Relaxed crystal structures

CsTh2Ga5 (R-3m), relaxed in r2SCAN+rVV10:
{"group": "R-3m", "cell": {"a": 4.253, "c": 83.747}, "sites": [["Cs", "6c", 0, 0, 0.1354], ["Th", "6c", 0, 0, 0.0253], ["Th", "6c", 0, 0, 0.076], ["Ga", "6c", 0, 0, 0.3333], ["Ga", "6c", 0, 0, 0.3841], ["Ga", "6c", 0, 0, 0.2826], ["Ga", "6c", 0, 0, 0.4339], ["Ga", "6c", 0, 0, 0.2328]]}

Cs2La3Ga5Si4 (C2/m), relaxed in r2SCAN+rVV10:
{"group": "C2/m", "cell": {"a": 7.192, "b": 12.467, "c": 20.464, "beta": 100.16}, "sites": [["Cs", "8j", 0.1849, 0.3332, 0.3687], ["La", "4i", 0.0536, 0, 0.1108], ["La", "8j", 0.0568, 0.3357, 0.111], ["Si", "4i", 0.4472, 0, 0.2262], ["Si", "8j", 0.9458, 0.1669, 0.2248], ["Ga", "4i", 0.7787, 0, 0.2219], ["Ga", "8j", 0.2766, 0.1662, 0.2194], ["Si", "4i", 0.3337, 0, -0.0047], ["Ga", "8j", 0.1713, 0.1659, 0.0075]]}

Cs5La2Th10Ga30 (P6/mmm), relaxed in r2SCAN+rVV10:
{"group": "P6/mmm", "cell": {"a": 7.361, "c": 28.501}, "sites": [["Cs", "1b", 0, 0, 0.5], ["Cs", "4h", "1/3", "2/3", 0.3993], ["La", "2e", 0, 0, 0.0756], ["Th", "4h", "1/3", "2/3", 0.0753], ["Th", "2e", 0, 0, 0.2268], ["Th", "4h", "1/3", "2/3", 0.2263], ["Ga", "6j", 0.3344, 0, 0], ["Ga", "12n", 0.3338, 0, 0.1513], ["Ga", "12n", 0.3333, 0, 0.2978]]}

Cs5Th10Ga24 (Pmm2), relaxed in r2SCAN+rVV10:
{"group": "Pmm2", "cell": {"a": 4.255, "b": 36.62, "c": 7.349}, "sites": [["Cs", "1d", 0.5, 0.5, 0.3333], ["Cs", "2g", 0, 0.3675, 0.0488], ["Cs", "2h", 0.5, 0.367, 0.5564], ["Th", "1a", 0, 0, 0.0526], ["Th", "1c", 0.5, 0, 0.5526], ["Th", "2g", 0, 0.1158, 0.0525], ["Th", "2h", 0.5, 0.1158, 0.5526], ["Th", "2g", 0, 0.2317, 0.0528], ["Th", "2h", 0.5, 0.2317, 0.5523], ["Ga", "2g", 0, 0.0579, 0.3858], ["Ga", "2g", 0, 0.0579, 0.7193], ["Ga", "2h", 0.5, 0.0579, 0.2193], ["Ga", "2h", 0.5, 0.0579, 0.8858], ["Ga", "2g", 0, 0.1739, 0.3859], ["Ga", "2g", 0, 0.1739, 0.7193], ["Ga", "2h", 0.5, 0.1739, 0.2193], ["Ga", "2h", 0.5, 0.174, 0.8858], ["Ga", "2g", 0, 0.2881, 0.3857], ["Ga", "2g", 0, 0.2877, 0.7193], ["Ga", "2h", 0.5, 0.2882, 0.2193], ["Ga", "2h", 0.5, 0.2878, 0.886]]}

Cs2RbTh6Ga14 (P6/mmm), relaxed in r2SCAN+rVV10:
{"group": "P6/mmm", "cell": {"a": 4.251, "c": 40.525}, "sites": [["Rb", "1b", 0, 0, 0.5], ["Cs", "2e", 0, 0, 0.3842], ["Th", "2e", 0, 0, 0.0523], ["Th", "2e", 0, 0, 0.1568], ["Th", "2e", 0, 0, 0.2614], ["Ga", "2c", "1/3", "2/3", 0], ["Ga", "4h", "1/3", "2/3", 0.1046], ["Ga", "4h", "1/3", "2/3", 0.2093], ["Ga", "4h", "1/3", "2/3", 0.3122]]}

ThGa2 (P6/mmm), no spin, relaxed in r2SCAN+rVV10:
{"group": "P6/mmm", "cell": {"a": 4.22, "c": 4.27}, "sites": [["Th", "1a", 0, 0, 0], ["Ga", "2d", "1/3", "2/3", 0.5]]}

Cs4RbTh10Ga24 (Pmm2), relaxed in r2SCAN+rVV10:
{"group": "Pmm2", "cell": {"a": 4.254, "b": 36.042, "c": 7.35}, "sites": [["Rb", "1d", 0.5, 0.5, 0.2825], ["Cs", "2g", 0, 0.373, 0.0484], ["Cs", "2h", 0.5, 0.3732, 0.5571], ["Th", "1a", 0, 0, 0.0526], ["Th", "1c", 0.5, 0, 0.5526], ["Th", "2g", 0, 0.1176, 0.0526], ["Th", "2h", 0.5, 0.1176, 0.5527], ["Th", "2g", 0, 0.2354, 0.053], ["Th", "2h", 0.5, 0.2354, 0.5523], ["Ga", "2g", 0, 0.0588, 0.3859], ["Ga", "2g", 0, 0.0588, 0.7193], ["Ga", "2h", 0.5, 0.0588, 0.2194], ["Ga", "2h", 0.5, 0.0588, 0.8859], ["Ga", "2g", 0, 0.1767, 0.3859], ["Ga", "2g", 0, 0.1767, 0.7194], ["Ga", "2h", 0.5, 0.1767, 0.2193], ["Ga", "2h", 0.5, 0.1767, 0.8859], ["Ga", "2g", 0, 0.2929, 0.3859], ["Ga", "2g", 0, 0.2924, 0.7192], ["Ga", "2h", 0.5, 0.2929, 0.2195], ["Ga", "2h", 0.5, 0.2924, 0.886]]}

Cs5La12Ga18Ge10 (Pmm2), relaxed in r2SCAN+rVV10:
{"group": "Pmm2", "cell": {"a": 4.269, "b": 42.234, "c": 7.375}, "sites": [["Cs", "1d", 0.5, 0.5, 0.26], ["Cs", "2g", 0, 0.3842, 0.9831], ["Cs", "2h", 0.5, 0.3839, 0.4894], ["La", "2g", 0, 0.0525, -0.014], ["La", "2h", 0.5, 0.0525, 0.486], ["La", "2g", 0, 0.1581, -0.0136], ["La", "2h", 0.5, 0.1581, 0.4864], ["La", "2g", 0, 0.2647, -0.013], ["La", "2h", 0.5, 0.2647, 0.4865], ["Ge", "1a", 0, 0, 0.3188], ["Ge", "1c", 0.5, 0, 0.8188], ["Ga", "1a", 0, 0, 0.6525], ["Ga", "1c", 0.5, 0, 0.1525], ["Ga", "2g", 0, 0.0995, 0.3194], ["Ga", "2h", 0.5, 0.0995, 0.8194], ["Ge", "2g", 0, 0.111, 0.653], ["Ge", "2h", 0.5, 0.111, 0.153], ["Ge", "2g", 0, 0.2057, 0.3198], ["Ge", "2h", 0.5, 0.2057, 0.8198], ["Ga", "2g", 0, 0.2193, 0.6532], ["Ga", "2h", 0.5, 0.2193, 0.1532], ["Ga", "2g", 0, 0.3164, 0.3195], ["Ga", "2h", 0.5, 0.3161, 0.8198], ["Ga", "2g", 0, 0.315, 0.6533], ["Ga", "2h", 0.5, 0.3154, 0.1533]]}

Cs4RbTh10Ga24 (Pmma), relaxed in r2SCAN+rVV10:
{"group": "Pmma", "cell": {"a": 8.497, "b": 36.02, "c": 7.352}, "sites": [["Rb", "2f", 0.25, 0.5, 0.2545], ["Cs", "4k", 0.25, 0.3733, -0.008], ["Cs", "4h", 0, 0.3735, 0.5], ["Th", "2e", 0.25, 0, 0], ["Th", "2c", 0, 0, 0.5], ["Th", "4k", 0.25, 0.1177, 0.0001], ["Th", "4h", 0, 0.1177, 0.5], ["Th", "4k", 0.25, 0.2356, 0], ["Th", "4h", 0, 0.2356, 0.5], ["Ga", "4k", 0.25, 0.0589, 0.3333], ["Ga", "4k", 0.25, 0.0589, 0.6667], ["Ga", "8l", 0, 0.0589, 0.1667], ["Ga", "4k", 0.25, 0.177, 0.3334], ["Ga", "4k", 0.25, 0.1769, 0.6667], ["Ga", "8l", 0, 0.1769, 0.1667], ["Ga", "4k", 0.25, 0.2932, 0.3331], ["Ga", "4k", 0.25, 0.2927, 0.6664], ["Ga", "8l", 0.0001, 0.2929, 0.1667]]}

Cs4RbTh10Ga24 (Pmm2), relaxed in r2SCAN+rVV10:
{"group": "Pmm2", "cell": {"a": 8.492, "b": 36.489, "c": 7.353}, "sites": [["Cs", "1b", 0, 0.5, 0.24], ["Cs", "1d", 0.5, 0.5, 0.776], ["Rb", "2g", 0, 0.3628, 0.1113], ["Cs", "2h", 0.5, 0.3697, 0.1195], ["Cs", "4i", 0.2482, 0.3693, 0.6142], ["Th", "1a", 0, 0, 0.1145], ["Th", "1c", 0.5, 0, 0.1145], ["Th", "2e", 0.25, 0, 0.6145], ["Th", "2g", 0, 0.1163, 0.1145], ["Th", "2h", 0.5, 0.1163, 0.1145], ["Th", "4i", 0.25, 0.1163, 0.6145], ["Th", "2g", 0, 0.2326, 0.1144], ["Th", "2h", 0.5, 0.2328, 0.1145], ["Th", "4i", 0.2501, 0.2328, 0.6145], ["Ga", "2g", 0, 0.0582, 0.4479], ["Ga", "2g", 0, 0.0582, 0.7812], ["Ga", "2h", 0.5, 0.0582, 0.4478], ["Ga", "2h", 0.5, 0.0582, 0.7812], ["Ga", "4i", 0.25, 0.0582, 0.2812], ["Ga", "4i", 0.25, 0.0582, 0.9478], ["Ga", "2g", 0, 0.1747, 0.4479], ["Ga", "2g", 0, 0.1747, 0.7812], ["Ga", "2h", 0.5, 0.1747, 0.4478], ["Ga", "2h", 0.5, 0.1747, 0.7812], ["Ga", "4i", 0.25, 0.1747, 0.2812], ["Ga", "4i", 0.25, 0.1747, 0.9478], ["Ga", "2g", 0, 0.2893, 0.4478], ["Ga", "2g", 0, 0.2891, 0.781], ["Ga", "2h", 0.5, 0.2893, 0.4481], ["Ga", "2h", 0.5, 0.2896, 0.7811], ["Ga", "4i", 0.2502, 0.2893, 0.2812], ["Ga", "4i", 0.2503, 0.2894, 0.9477]]}
